Relaxed structures: CsTlI2

In CsTlI2, a fraction x of the Tl atoms was replaced by In. Every composition used one cell of 16 atoms with 4 of these sites, and the atoms and the lattice relaxed.

Cs2TlInI4 (P2/m), relaxed in PBE (VASP):
{"group": "P2/m", "cell": {"a": 8.97, "b": 5.179, "c": 8.983, "beta": 90.0}, "sites": [["Cs", "1a", 0, 0, 0], ["Cs", "1e", 0.5, 0.5, 0], ["I", "2m", 0.3345, 0, 0.7236], ["I", "2n", 0.1678, 0.5, 0.2752], ["In", "1h", 0.5, 0.5, 0.5], ["Tl", "1c", 0, 0, 0.5]]}
